Relaxed structures from a DFT study of these cases:
- a 2-atom Ru cluster on bare TiN(100)
- a single Ru adatom on bare TiN(100)
- a 3-atom Ru cluster on bare TiN(100)
- a 4-atom Ru cluster on bare TiN(100)
- a 5-atom Ru cluster on bare TiN(100)
- a 6-atom Ru cluster on bare TiN(100)

They can include metastable forms and reference structures, such as a clean host or a free molecule. Learned potentials proposed many of the starting structures, and made any amorphous part.

A slab (N52Ru3Ti52), relaxed in r2SCAN+rVV10 with the first 52 atoms held:
107
Lattice="10.77 0 0 0 10.77 0 0 0 24.9" pbc="T T F"
N 0 0 2
Ti 2.071 0.414 2
N 4.142 0.828 2
Ti 6.214 1.243 2
N 8.285 1.657 2
Ti 10.356 2.071 2
N 1.657 2.485 2
Ti 3.728 2.9 2
N 5.799 3.314 2
Ti 7.87 3.728 2
N 9.942 4.142 2
Ti 1.243 4.556 2
N 3.314 4.971 2
Ti 5.385 5.385 2
N 7.456 5.799 2
Ti 9.527 6.214 2
N 0.828 6.628 2
Ti 2.9 7.042 2
N 4.971 7.456 2
Ti 7.042 7.87 2
N 9.113 8.285 2
Ti 0.414 8.699 2
N 2.485 9.113 2
Ti 4.556 9.527 2
N 6.628 9.942 2
Ti 8.699 10.356 2
Ti 0 0 4.112
N 2.071 0.414 4.112
Ti 4.142 0.828 4.112
N 6.214 1.243 4.112
Ti 8.285 1.657 4.112
N 10.356 2.071 4.112
Ti 1.657 2.485 4.112
N 3.728 2.9 4.112
Ti 5.799 3.314 4.112
N 7.87 3.728 4.112
Ti 9.942 4.142 4.112
N 1.243 4.556 4.112
Ti 3.314 4.971 4.112
N 5.385 5.385 4.112
Ti 7.456 5.799 4.112
N 9.527 6.214 4.112
Ti 0.828 6.628 4.112
N 2.9 7.042 4.112
Ti 4.971 7.456 4.112
N 7.042 7.87 4.112
Ti 9.113 8.285 4.112
N 0.414 8.699 4.112
Ti 2.485 9.113 4.112
N 4.556 9.527 4.112
Ti 6.628 9.942 4.112
N 8.699 10.356 4.112
Ti 2.065 0.406 6.194
N 4.146 0.832 6.24
Ti 6.228 1.242 6.227
Ti 10.348 2.061 6.207
N 1.659 2.488 6.242
Ti 3.737 2.906 6.217
N 5.799 3.314 6.237
Ti 7.862 3.721 6.217
N 9.939 4.139 6.242
Ti 1.251 4.567 6.206
Ti 5.37 5.386 6.227
N 7.453 5.796 6.241
Ti 9.533 6.221 6.194
Ti 7.045 7.877 6.209
Ti 0.414 8.699 6.24
Ti 4.554 9.521 6.208
N 0.002 0.009 6.27
N 8.285 1.658 6.254
N 3.314 4.97 6.254
N 0.827 6.619 6.27
Ti 2.885 7.05 6.266
N 4.973 7.456 6.258
N 9.104 8.278 6.27
N 2.494 9.119 6.27
N 6.626 9.942 6.258
Ti 8.714 10.348 6.266
Ti 4.155 0.854 8.229
Ti 1.664 2.498 8.226
Ti 5.799 3.314 8.24
Ti 9.934 4.13 8.226
Ti 7.443 5.774 8.23
N 0.415 8.698 8.198
N 2.093 0.446 8.347
Ti 8.275 1.693 8.281
Ti 3.323 4.935 8.282
N 9.506 6.181 8.347
N 2.934 7.016 8.255
Ti 5.003 7.451 8.284
Ti 6.596 9.947 8.283
N 8.664 10.383 8.257
Ti 0.027 0.061 8.407
N 6.209 1.25 8.39
N 10.373 2.089 8.36
N 3.734 2.902 8.396
N 7.865 3.726 8.396
N 1.225 4.538 8.36
N 5.389 5.378 8.391
Ti 0.801 6.566 8.406
N 7.032 7.845 8.369
Ti 9.066 8.235 8.408
Ti 2.533 9.164 8.408
N 4.566 9.554 8.368
Ru 2.524 7.296 10.118
Ru 0.419 8.696 10.093
Ru 9.083 10.096 10.119

A slab (N52Ru3Ti52, net moment 2.6 μB), relaxed in r2SCAN+rVV10 with the first 52 atoms held:
107
Lattice="10.77 0 0 0 10.77 0 0 0 24.9" pbc="T T F"
N 0 0 2
Ti 2.071 0.414 2
N 4.142 0.828 2
Ti 6.214 1.243 2
N 8.285 1.657 2
Ti 10.356 2.071 2
N 1.657 2.485 2
Ti 3.728 2.9 2
N 5.799 3.314 2
Ti 7.87 3.728 2
N 9.942 4.142 2
Ti 1.243 4.556 2
N 3.314 4.971 2
Ti 5.385 5.385 2
N 7.456 5.799 2
Ti 9.527 6.214 2
N 0.828 6.628 2
Ti 2.9 7.042 2
N 4.971 7.456 2
Ti 7.042 7.87 2
N 9.113 8.285 2
Ti 0.414 8.699 2
N 2.485 9.113 2
Ti 4.556 9.527 2
N 6.628 9.942 2
Ti 8.699 10.356 2
Ti 0 0 4.112
N 2.071 0.414 4.112
Ti 4.142 0.828 4.112
N 6.214 1.243 4.112
Ti 8.285 1.657 4.112
N 10.356 2.071 4.112
Ti 1.657 2.485 4.112
N 3.728 2.9 4.112
Ti 5.799 3.314 4.112
N 7.87 3.728 4.112
Ti 9.942 4.142 4.112
N 1.243 4.556 4.112
Ti 3.314 4.971 4.112
N 5.385 5.385 4.112
Ti 7.456 5.799 4.112
N 9.527 6.214 4.112
Ti 0.828 6.628 4.112
N 2.9 7.042 4.112
Ti 4.971 7.456 4.112
N 7.042 7.87 4.112
Ti 9.113 8.285 4.112
N 0.414 8.699 4.112
Ti 2.485 9.113 4.112
N 4.556 9.527 4.112
Ti 6.628 9.942 4.112
N 8.699 10.356 4.112
N 10.769 0.001 6.241
Ti 2.082 0.406 6.216
Ti 6.207 1.23 6.226
N 8.282 1.656 6.238
Ti 10.352 2.078 6.223
N 1.656 2.486 6.246
Ti 3.728 2.9 6.211
N 5.8 3.313 6.246
Ti 7.874 3.721 6.223
N 9.944 4.143 6.238
Ti 1.249 4.57 6.226
Ti 5.374 5.392 6.216
N 7.457 5.798 6.241
Ti 9.532 6.211 6.217
Ti 7.03 7.878 6.214
N 9.113 8.285 6.247
Ti 0.426 8.691 6.214
Ti 8.694 10.359 6.217
N 4.141 0.832 6.266
N 3.315 4.967 6.266
N 0.827 6.628 6.265
Ti 2.909 7.055 6.259
N 4.979 7.451 6.271
N 2.477 9.119 6.271
Ti 4.547 9.514 6.26
N 6.63 9.941 6.265
Ti 10.756 0.011 8.229
Ti 8.284 1.661 8.235
Ti 1.647 2.489 8.237
Ti 5.809 3.31 8.237
Ti 9.943 4.138 8.235
Ti 7.47 5.788 8.229
N 2.883 7.017 8.2
Ti 9.113 8.285 8.237
N 4.574 9.553 8.201
Ti 4.141 0.851 8.331
Ti 3.315 4.947 8.33
Ti 0.806 6.621 8.326
Ti 6.649 9.948 8.327
N 2.038 0.429 8.355
N 6.223 1.257 8.369
N 10.354 2.075 8.384
N 3.728 2.9 8.4
N 7.872 3.724 8.384
N 1.233 4.542 8.369
N 5.418 5.37 8.356
N 9.53 6.213 8.393
Ti 5.01 7.429 8.434
N 7.067 7.848 8.354
N 0.389 8.721 8.355
Ti 2.446 9.14 8.435
N 8.696 10.356 8.392
Ru 4.461 9.385 10.149
Ru 2.991 7.178 10.15
Ru 3.723 8.28 12.086

A slab (N52Ru3Ti52), relaxed in RPBE with the first 52 atoms held:
107
Lattice="10.77 0 0 0 10.77 0 0 0 24.9" pbc="T T F"
N 0 0 2
Ti 2.071 0.414 2
N 4.142 0.828 2
Ti 6.214 1.243 2
N 8.285 1.657 2
Ti 10.356 2.071 2
N 1.657 2.485 2
Ti 3.728 2.9 2
N 5.799 3.314 2
Ti 7.87 3.728 2
N 9.942 4.142 2
Ti 1.243 4.556 2
N 3.314 4.971 2
Ti 5.385 5.385 2
N 7.456 5.799 2
Ti 9.527 6.214 2
N 0.828 6.628 2
Ti 2.9 7.042 2
N 4.971 7.456 2
Ti 7.042 7.87 2
N 9.113 8.285 2
Ti 0.414 8.699 2
N 2.485 9.113 2
Ti 4.556 9.527 2
N 6.628 9.942 2
Ti 8.699 10.356 2
Ti 0 0 4.112
N 2.071 0.414 4.112
Ti 4.142 0.828 4.112
N 6.214 1.243 4.112
Ti 8.285 1.657 4.112
N 10.356 2.071 4.112
Ti 1.657 2.485 4.112
N 3.728 2.9 4.112
Ti 5.799 3.314 4.112
N 7.87 3.728 4.112
Ti 9.942 4.142 4.112
N 1.243 4.556 4.112
Ti 3.314 4.971 4.112
N 5.385 5.385 4.112
Ti 7.456 5.799 4.112
N 9.527 6.214 4.112
Ti 0.828 6.628 4.112
N 2.9 7.042 4.112
Ti 4.971 7.456 4.112
N 7.042 7.87 4.112
Ti 9.113 8.285 4.112
N 0.414 8.699 4.112
Ti 2.485 9.113 4.112
N 4.556 9.527 4.112
Ti 6.628 9.942 4.112
N 8.699 10.356 4.112
Ti 2.066 0.406 6.236
Ti 9.533 6.221 6.236
N 0.003 0.007 6.314
N 4.145 0.832 6.277
Ti 6.228 1.242 6.273
N 8.286 1.655 6.292
Ti 10.349 2.061 6.25
N 1.659 2.488 6.278
Ti 3.737 2.907 6.263
N 5.799 3.314 6.274
Ti 7.862 3.721 6.263
N 9.939 4.14 6.278
Ti 1.25 4.567 6.25
N 3.313 4.973 6.292
Ti 5.371 5.386 6.274
N 7.453 5.796 6.277
N 0.825 6.621 6.314
Ti 2.884 7.05 6.315
N 4.97 7.455 6.296
Ti 7.045 7.877 6.253
N 9.106 8.279 6.314
Ti 0.414 8.699 6.286
N 2.493 9.119 6.314
Ti 4.554 9.521 6.252
N 6.628 9.942 6.296
Ti 8.715 10.348 6.315
Ti 4.157 0.855 8.295
Ti 8.275 1.696 8.346
Ti 1.665 2.498 8.29
Ti 5.799 3.314 8.306
Ti 9.933 4.129 8.29
Ti 3.323 4.932 8.347
Ti 7.442 5.773 8.295
N 2.929 7.018 8.346
Ti 5.004 7.45 8.349
N 0.415 8.698 8.284
Ti 6.595 9.947 8.348
N 8.669 10.38 8.347
N 2.094 0.447 8.434
N 10.373 2.091 8.447
N 1.225 4.537 8.447
N 9.504 6.18 8.434
Ti 0.028 0.064 8.484
N 6.211 1.25 8.479
N 3.734 2.9 8.487
N 7.864 3.728 8.487
N 5.388 5.378 8.48
Ti 0.8 6.563 8.483
N 7.031 7.845 8.457
Ti 9.063 8.233 8.485
Ti 2.535 9.165 8.484
N 4.567 9.553 8.457
Ru 2.538 7.286 10.241
Ru 0.418 8.697 10.201
Ru 9.067 10.107 10.241

A slab (N52Ru3Ti52), relaxed in PBEsol with the first 52 atoms held:
107
Lattice="10.77 0 0 0 10.77 0 0 0 24.9" pbc="T T F"
N 0 0 2
Ti 2.071 0.414 2
N 4.142 0.828 2
Ti 6.214 1.243 2
N 8.285 1.657 2
Ti 10.356 2.071 2
N 1.657 2.485 2
Ti 3.728 2.9 2
N 5.799 3.314 2
Ti 7.87 3.728 2
N 9.942 4.142 2
Ti 1.243 4.556 2
N 3.314 4.971 2
Ti 5.385 5.385 2
N 7.456 5.799 2
Ti 9.527 6.214 2
N 0.828 6.628 2
Ti 2.9 7.042 2
N 4.971 7.456 2
Ti 7.042 7.87 2
N 9.113 8.285 2
Ti 0.414 8.699 2
N 2.485 9.113 2
Ti 4.556 9.527 2
N 6.628 9.942 2
Ti 8.699 10.356 2
Ti 0 0 4.112
N 2.071 0.414 4.112
Ti 4.142 0.828 4.112
N 6.214 1.243 4.112
Ti 8.285 1.657 4.112
N 10.356 2.071 4.112
Ti 1.657 2.485 4.112
N 3.728 2.9 4.112
Ti 5.799 3.314 4.112
N 7.87 3.728 4.112
Ti 9.942 4.142 4.112
N 1.243 4.556 4.112
Ti 3.314 4.971 4.112
N 5.385 5.385 4.112
Ti 7.456 5.799 4.112
N 9.527 6.214 4.112
Ti 0.828 6.628 4.112
N 2.9 7.042 4.112
Ti 4.971 7.456 4.112
N 7.042 7.87 4.112
Ti 9.113 8.285 4.112
N 0.414 8.699 4.112
Ti 2.485 9.113 4.112
N 4.556 9.527 4.112
Ti 6.628 9.942 4.112
N 8.699 10.356 4.112
Ti 2.068 0.41 6.175
N 4.147 0.833 6.219
Ti 6.228 1.243 6.208
N 8.285 1.657 6.232
Ti 10.348 2.062 6.189
N 1.659 2.489 6.219
Ti 3.737 2.909 6.197
N 5.799 3.314 6.217
Ti 7.861 3.719 6.197
N 9.939 4.139 6.219
Ti 1.251 4.565 6.188
N 3.313 4.971 6.232
Ti 5.37 5.385 6.208
N 7.451 5.795 6.219
Ti 9.531 6.218 6.175
N 4.971 7.455 6.236
Ti 7.042 7.877 6.19
Ti 0.414 8.699 6.222
Ti 4.557 9.521 6.19
N 6.628 9.942 6.235
N 0.003 0.009 6.251
N 0.826 6.619 6.251
Ti 2.886 7.049 6.254
N 9.104 8.278 6.251
N 2.495 9.12 6.251
Ti 8.712 10.349 6.254
Ti 4.156 0.855 8.193
Ti 8.275 1.694 8.236
Ti 1.665 2.499 8.189
Ti 5.799 3.314 8.201
Ti 9.933 4.128 8.189
Ti 3.323 4.933 8.237
Ti 7.442 5.772 8.193
Ti 5.006 7.449 8.238
N 0.415 8.699 8.174
Ti 6.593 9.948 8.237
Ti 0.038 0.074 8.343
N 2.097 0.451 8.32
N 10.373 2.092 8.334
N 1.225 4.536 8.334
N 9.502 6.176 8.32
Ti 0.79 6.553 8.343
N 2.931 7.017 8.252
N 7.03 7.842 8.342
Ti 9.056 8.22 8.344
Ti 2.543 9.178 8.344
N 4.568 9.556 8.342
N 8.667 10.381 8.253
N 6.211 1.251 8.359
N 3.736 2.902 8.361
N 7.863 3.726 8.361
N 5.387 5.377 8.359
Ru 0.416 8.698 10.047
Ru 2.479 7.327 10.087
Ru 9.123 10.069 10.087

A slab (N52Ru3Ti52, net moment 2.2 μB), relaxed in RPBE with the first 52 atoms held:
107
Lattice="10.77 0 0 0 10.77 0 0 0 24.9" pbc="T T F"
N 0 0 2
Ti 2.071 0.414 2
N 4.142 0.828 2
Ti 6.214 1.243 2
N 8.285 1.657 2
Ti 10.356 2.071 2
N 1.657 2.485 2
Ti 3.728 2.9 2
N 5.799 3.314 2
Ti 7.87 3.728 2
N 9.942 4.142 2
Ti 1.243 4.556 2
N 3.314 4.971 2
Ti 5.385 5.385 2
N 7.456 5.799 2
Ti 9.527 6.214 2
N 0.828 6.628 2
Ti 2.9 7.042 2
N 4.971 7.456 2
Ti 7.042 7.87 2
N 9.113 8.285 2
Ti 0.414 8.699 2
N 2.485 9.113 2
Ti 4.556 9.527 2
N 6.628 9.942 2
Ti 8.699 10.356 2
Ti 0 0 4.112
N 2.071 0.414 4.112
Ti 4.142 0.828 4.112
N 6.214 1.243 4.112
Ti 8.285 1.657 4.112
N 10.356 2.071 4.112
Ti 1.657 2.485 4.112
N 3.728 2.9 4.112
Ti 5.799 3.314 4.112
N 7.87 3.728 4.112
Ti 9.942 4.142 4.112
N 1.243 4.556 4.112
Ti 3.314 4.971 4.112
N 5.385 5.385 4.112
Ti 7.456 5.799 4.112
N 9.527 6.214 4.112
Ti 0.828 6.628 4.112
N 2.9 7.042 4.112
Ti 4.971 7.456 4.112
N 7.042 7.87 4.112
Ti 9.113 8.285 4.112
N 0.414 8.699 4.112
Ti 2.485 9.113 4.112
N 4.556 9.527 4.112
Ti 6.628 9.942 4.112
N 8.699 10.356 4.112
N 10.768 0.002 6.276
Ti 2.078 0.409 6.258
N 4.141 0.83 6.309
Ti 6.208 1.232 6.27
N 8.282 1.656 6.275
Ti 10.352 2.078 6.268
N 1.656 2.487 6.282
Ti 3.728 2.9 6.25
N 5.8 3.313 6.282
Ti 7.875 3.721 6.268
N 9.945 4.144 6.275
Ti 1.248 4.568 6.27
N 3.315 4.969 6.309
Ti 5.378 5.391 6.259
N 7.458 5.798 6.276
Ti 9.533 6.21 6.259
N 0.829 6.629 6.309
Ti 2.909 7.055 6.324
N 4.978 7.451 6.312
Ti 7.033 7.876 6.255
N 9.113 8.285 6.284
Ti 0.423 8.693 6.255
N 2.478 9.118 6.312
Ti 4.547 9.514 6.323
N 6.628 9.941 6.309
Ti 8.693 10.359 6.259
Ti 10.751 0.015 8.293
Ti 8.283 1.662 8.302
Ti 1.646 2.491 8.303
Ti 5.81 3.308 8.303
Ti 9.944 4.138 8.302
Ti 7.475 5.785 8.293
N 2.886 7.022 8.296
Ti 9.113 8.285 8.302
N 4.57 9.547 8.295
N 2.039 0.432 8.444
Ti 4.139 0.855 8.398
Ti 3.317 4.944 8.398
N 5.418 5.367 8.444
Ti 0.803 6.622 8.396
N 7.069 7.849 8.443
N 0.387 8.721 8.443
Ti 6.653 9.948 8.396
N 6.223 1.257 8.463
N 10.353 2.077 8.473
N 3.728 2.9 8.489
N 7.874 3.723 8.473
N 1.233 4.543 8.464
N 9.529 6.213 8.481
Ti 5.025 7.419 8.496
Ti 2.431 9.15 8.496
N 8.697 10.357 8.481
Ru 3.001 7.193 10.27
Ru 4.459 9.381 10.269
Ru 3.734 8.29 12.228

A slab (N52Ru3Ti52, net moment 1.9 μB), relaxed in PBEsol with the first 52 atoms held:
107
Lattice="10.77 0 0 0 10.77 0 0 0 24.9" pbc="T T F"
N 0 0 2
Ti 2.071 0.414 2
N 4.142 0.828 2
Ti 6.214 1.243 2
N 8.285 1.657 2
Ti 10.356 2.071 2
N 1.657 2.485 2
Ti 3.728 2.9 2
N 5.799 3.314 2
Ti 7.87 3.728 2
N 9.942 4.142 2
Ti 1.243 4.556 2
N 3.314 4.971 2
Ti 5.385 5.385 2
N 7.456 5.799 2
Ti 9.527 6.214 2
N 0.828 6.628 2
Ti 2.9 7.042 2
N 4.971 7.456 2
Ti 7.042 7.87 2
N 9.113 8.285 2
Ti 0.414 8.699 2
N 2.485 9.113 2
Ti 4.556 9.527 2
N 6.628 9.942 2
Ti 8.699 10.356 2
Ti 0 0 4.112
N 2.071 0.414 4.112
Ti 4.142 0.828 4.112
N 6.214 1.243 4.112
Ti 8.285 1.657 4.112
N 10.356 2.071 4.112
Ti 1.657 2.485 4.112
N 3.728 2.9 4.112
Ti 5.799 3.314 4.112
N 7.87 3.728 4.112
Ti 9.942 4.142 4.112
N 1.243 4.556 4.112
Ti 3.314 4.971 4.112
N 5.385 5.385 4.112
Ti 7.456 5.799 4.112
N 9.527 6.214 4.112
Ti 0.828 6.628 4.112
N 2.9 7.042 4.112
Ti 4.971 7.456 4.112
N 7.042 7.87 4.112
Ti 9.113 8.285 4.112
N 0.414 8.699 4.112
Ti 2.485 9.113 4.112
N 4.556 9.527 4.112
Ti 6.628 9.942 4.112
N 8.699 10.356 4.112
N 10.768 0.002 6.219
Ti 2.079 0.41 6.198
N 4.141 0.832 6.247
Ti 6.208 1.231 6.208
N 8.281 1.656 6.218
Ti 10.351 2.079 6.201
N 1.656 2.487 6.223
Ti 3.728 2.9 6.19
N 5.801 3.312 6.224
Ti 7.875 3.721 6.201
N 9.945 4.143 6.218
Ti 1.248 4.568 6.207
N 3.315 4.967 6.247
Ti 5.377 5.389 6.197
N 7.458 5.797 6.219
Ti 9.534 6.21 6.196
N 0.826 6.628 6.247
Ti 7.034 7.877 6.195
N 9.113 8.285 6.224
Ti 0.422 8.692 6.195
N 6.63 9.941 6.247
Ti 8.692 10.359 6.196
Ti 2.909 7.055 6.255
N 4.981 7.449 6.25
N 2.475 9.12 6.25
Ti 4.547 9.514 6.255
Ti 10.75 0.015 8.192
Ti 8.28 1.662 8.199
Ti 1.646 2.489 8.2
Ti 5.81 3.31 8.2
Ti 9.946 4.137 8.199
Ti 7.476 5.784 8.192
N 2.884 7.019 8.19
Ti 9.113 8.285 8.2
N 4.572 9.55 8.19
N 2.037 0.432 8.331
Ti 4.141 0.853 8.283
N 6.223 1.258 8.349
N 1.232 4.541 8.348
Ti 3.315 4.946 8.284
N 5.419 5.367 8.331
Ti 0.805 6.621 8.283
N 7.069 7.847 8.331
N 0.387 8.723 8.331
Ti 6.651 9.948 8.282
N 10.352 2.077 8.351
N 3.728 2.9 8.364
N 7.874 3.722 8.351
N 9.531 6.211 8.358
Ti 5.034 7.414 8.359
Ti 2.422 9.156 8.359
N 8.695 10.358 8.358
Ru 3.005 7.199 10.11
Ru 4.449 9.366 10.111
Ru 3.727 8.281 12.015

A slab (N52Ru4Ti52, net moment 3.5 μB), relaxed in r2SCAN+rVV10 with the first 52 atoms held:
108
Lattice="10.77 0 0 0 10.77 0 0 0 24.9" pbc="T T F"
N 0 0 2
Ti 2.071 0.414 2
N 4.142 0.828 2
Ti 6.214 1.243 2
N 8.285 1.657 2
Ti 10.356 2.071 2
N 1.657 2.485 2
Ti 3.728 2.9 2
N 5.799 3.314 2
Ti 7.87 3.728 2
N 9.942 4.142 2
Ti 1.243 4.556 2
N 3.314 4.971 2
Ti 5.385 5.385 2
N 7.456 5.799 2
Ti 9.527 6.214 2
N 0.828 6.628 2
Ti 2.9 7.042 2
N 4.971 7.456 2
Ti 7.042 7.87 2
N 9.113 8.285 2
Ti 0.414 8.699 2
N 2.485 9.113 2
Ti 4.556 9.527 2
N 6.628 9.942 2
Ti 8.699 10.356 2
Ti 0 0 4.112
N 2.071 0.414 4.112
Ti 4.142 0.828 4.112
N 6.214 1.243 4.112
Ti 8.285 1.657 4.112
N 10.356 2.071 4.112
Ti 1.657 2.485 4.112
N 3.728 2.9 4.112
Ti 5.799 3.314 4.112
N 7.87 3.728 4.112
Ti 9.942 4.142 4.112
N 1.243 4.556 4.112
Ti 3.314 4.971 4.112
N 5.385 5.385 4.112
Ti 7.456 5.799 4.112
N 9.527 6.214 4.112
Ti 0.828 6.628 4.112
N 2.9 7.042 4.112
Ti 4.971 7.456 4.112
N 7.042 7.87 4.112
Ti 9.113 8.285 4.112
N 0.414 8.699 4.112
Ti 2.485 9.113 4.112
N 4.556 9.527 4.112
Ti 6.628 9.942 4.112
N 8.699 10.356 4.112
N 0.001 -0.001 6.237
Ti 2.073 0.42 6.223
Ti 6.215 1.234 6.237
Ti 10.357 2.078 6.221
Ti 3.72 2.898 6.238
N 5.799 3.314 6.226
Ti 7.879 3.73 6.237
Ti 1.242 4.55 6.221
Ti 5.383 5.393 6.238
Ti 9.525 6.208 6.223
N 0.827 6.628 6.237
Ti 2.905 7.04 6.223
Ti 7.035 7.872 6.221
N 9.114 8.286 6.237
Ti 0.414 8.699 6.208
N 2.485 9.112 6.237
Ti 4.563 9.526 6.221
Ti 8.693 10.358 6.223
N 4.14 0.822 6.258
N 8.292 1.655 6.258
N 1.655 2.485 6.26
N 9.943 4.143 6.26
N 3.307 4.973 6.258
N 7.459 5.806 6.258
N 4.97 7.458 6.26
N 6.628 9.94 6.26
Ti 0.805 6.637 8.236
Ti 9.122 8.308 8.237
Ti 2.476 9.089 8.237
Ti 0.024 10.761 8.237
Ti 4.082 0.739 8.301
N 6.22 1.212 8.291
Ti 8.374 1.597 8.301
Ti 1.634 2.48 8.293
N 3.697 2.893 8.291
Ti 5.799 3.314 8.274
N 7.902 3.735 8.291
Ti 9.965 4.147 8.293
Ti 3.224 5.031 8.301
N 5.378 5.416 8.291
Ti 7.516 5.888 8.301
Ti 4.966 7.479 8.293
Ti 6.633 9.918 8.293
N 2.064 0.394 8.386
N 10.367 2.057 8.396
N 1.232 4.571 8.396
N 9.535 6.234 8.386
N 2.88 7.049 8.386
N 7.056 7.881 8.396
N 0.414 8.699 8.376
N 4.543 9.516 8.396
N 8.719 10.348 8.386
Ru 6.14 1.646 10.231
Ru 4.132 2.974 10.231
Ru 7.467 3.655 10.231
Ru 5.459 4.982 10.231

A slab (N52Ru4Ti52, net moment 3.5 μB), relaxed in r2SCAN+rVV10 with the first 52 atoms held:
108
Lattice="10.77 0 0 0 10.77 0 0 0 24.9" pbc="T T F"
N 0 0 2
Ti 2.071 0.414 2
N 4.142 0.828 2
Ti 6.214 1.243 2
N 8.285 1.657 2
Ti 10.356 2.071 2
N 1.657 2.485 2
Ti 3.728 2.9 2
N 5.799 3.314 2
Ti 7.87 3.728 2
N 9.942 4.142 2
Ti 1.243 4.556 2
N 3.314 4.971 2
Ti 5.385 5.385 2
N 7.456 5.799 2
Ti 9.527 6.214 2
N 0.828 6.628 2
Ti 2.9 7.042 2
N 4.971 7.456 2
Ti 7.042 7.87 2
N 9.113 8.285 2
Ti 0.414 8.699 2
N 2.485 9.113 2
Ti 4.556 9.527 2
N 6.628 9.942 2
Ti 8.699 10.356 2
Ti 0 0 4.112
N 2.071 0.414 4.112
Ti 4.142 0.828 4.112
N 6.214 1.243 4.112
Ti 8.285 1.657 4.112
N 10.356 2.071 4.112
Ti 1.657 2.485 4.112
N 3.728 2.9 4.112
Ti 5.799 3.314 4.112
N 7.87 3.728 4.112
Ti 9.942 4.142 4.112
N 1.243 4.556 4.112
Ti 3.314 4.971 4.112
N 5.385 5.385 4.112
Ti 7.456 5.799 4.112
N 9.527 6.214 4.112
Ti 0.828 6.628 4.112
N 2.9 7.042 4.112
Ti 4.971 7.456 4.112
N 7.042 7.87 4.112
Ti 9.113 8.285 4.112
N 0.414 8.699 4.112
Ti 2.485 9.113 4.112
N 4.556 9.527 4.112
Ti 6.628 9.942 4.112
N 8.699 10.356 4.112
N 10.767 0.002 6.239
Ti 2.063 0.415 6.223
N 4.139 0.828 6.241
Ti 6.218 1.249 6.207
Ti 10.351 2.072 6.224
N 1.657 2.485 6.241
Ti 3.729 2.911 6.216
Ti 1.242 4.552 6.203
Ti 9.527 6.214 6.2
N 0.833 6.628 6.243
Ti 2.91 7.035 6.211
Ti 0.415 8.703 6.214
N 2.484 9.112 6.237
Ti 4.559 9.522 6.213
Ti 8.699 10.348 6.217
N 8.286 1.653 6.261
N 5.795 3.309 6.275
Ti 7.864 3.736 6.268
N 9.945 4.14 6.271
N 3.311 4.971 6.266
Ti 5.398 5.387 6.277
N 7.465 5.801 6.251
N 4.967 7.459 6.275
Ti 7.037 7.861 6.268
N 9.116 8.287 6.271
N 6.626 9.945 6.26
Ti 0.004 0.001 8.237
Ti 4.124 0.818 8.231
Ti 1.654 2.475 8.238
N 7.888 3.688 8.241
N 5.348 5.378 8.233
Ti 0.834 6.634 8.234
N 7.042 7.914 8.241
Ti 2.471 9.121 8.232
Ti 8.298 1.629 8.294
Ti 9.978 4.14 8.339
Ti 3.276 4.964 8.313
N 9.575 6.224 8.293
Ti 9.145 8.297 8.335
Ti 6.619 9.971 8.294
N 2.066 0.414 8.384
N 6.195 1.229 8.374
N 10.369 2.056 8.372
N 3.718 2.881 8.374
Ti 5.756 3.26 8.384
N 1.239 4.554 8.398
Ti 7.547 5.817 8.402
N 2.889 7.056 8.373
Ti 4.912 7.49 8.384
N 0.413 8.7 8.393
N 4.53 9.537 8.367
N 8.706 10.367 8.378
Ru 7.783 3.995 10.172
Ru 5.611 5.425 10.168
Ru 7.055 7.587 10.171
Ru 7.58 5.822 11.695
